Relaxed point defects in Zr8N7 (C2/m)

Each is one defect in a periodic cell, named by the atoms that it adds and removes. Nearby atoms may have rearranged, and its site needn't be the most stable one. Unless it was free, the lattice is the bulk crystal's, which may come from another functional.

One interstitial Be atom (BeN35Zr40), relaxed in r2SCAN with the lattice free:
76
Lattice="7.5287 3.2506 -5.3034 -9.3838 -0.0019 -5.3106 -5.6387 9.7638 0.0036" pbc="T T T"
Zr -3.722 3.243 -9.301
Zr -0.901 4.839 -9.258
Zr -3.784 6.504 -9.26
Zr -6.552 8.091 -9.25
Zr -3.74 9.768 -9.289
Zr -6.535 11.42 -9.247
N -5.588 3.249 -7.982
N 0.02 3.228 -7.954
N -5.648 6.504 -7.951
N -8.44 8.119 -7.961
N -5.605 9.755 -7.958
N -8.434 11.399 -7.969
N -2.799 11.364 -7.965
N -2.799 4.858 -7.947
N 0.04 6.503 -7.927
N -2.805 8.151 -7.939
Zr -4.684 1.663 -6.683
Zr -7.452 3.25 -6.673
Zr 3.816 3.247 -6.694
Zr -4.699 4.833 -6.677
Zr 0.948 4.902 -6.656
Zr -1.814 6.508 -6.665
Zr -10.339 8.097 -6.683
Zr 0.944 8.104 -6.657
Zr -4.711 8.167 -6.669
Zr -7.451 9.765 -6.682
Zr -4.69 11.331 -6.656
Zr -1.856 3.235 -6.629
Zr -7.514 6.511 -6.632
Zr -1.857 9.77 -6.624
N -6.532 1.604 -5.314
Be -9.382 3.252 -5.315
N -3.745 3.254 -5.316
N -6.537 4.894 -5.312
N -0.926 4.878 -5.311
N 4.686 4.862 -5.311
N -9.397 6.529 -5.314
N 1.893 6.502 -5.306
N -12.201 8.133 -5.313
N -6.568 8.123 -5.312
N -0.927 8.139 -5.312
N 4.68 8.152 -5.309
N -3.745 9.76 -5.309
N -6.564 11.381 -5.307
N -0.922 11.397 -5.307
Zr -2.796 1.651 -3.965
Zr -0.038 3.248 -3.958
Zr -5.62 3.25 -3.976
Zr -8.432 4.923 -3.956
Zr -2.8 4.854 -3.966
Zr 0.004 6.521 -3.993
Zr -8.432 8.088 -3.952
Zr -2.801 8.189 -3.963
Zr -5.633 9.749 -3.995
Zr 2.847 4.922 -3.945
Zr -5.668 6.508 -3.929
Zr -11.307 9.756 -3.932
Zr -0.039 9.755 -3.937
Zr -2.779 11.352 -3.95
N -4.69 1.636 -2.657
N 0.953 1.605 -2.683
N -1.892 3.253 -2.695
N -4.69 4.869 -2.662
N 0.948 4.898 -2.676
N -1.872 6.528 -2.668
N -4.692 8.155 -2.654
N -7.51 9.739 -2.672
N -1.885 9.765 -2.661
N -7.509 6.53 -2.643
Zr -0.949 1.582 -1.363
Zr -0.951 4.917 -1.365
Zr -3.712 6.513 -1.384
Zr -6.588 8.181 -1.363
Zr -3.76 3.255 -1.344
Zr -3.75 9.752 -1.33
N -5.622 9.74 -0.001
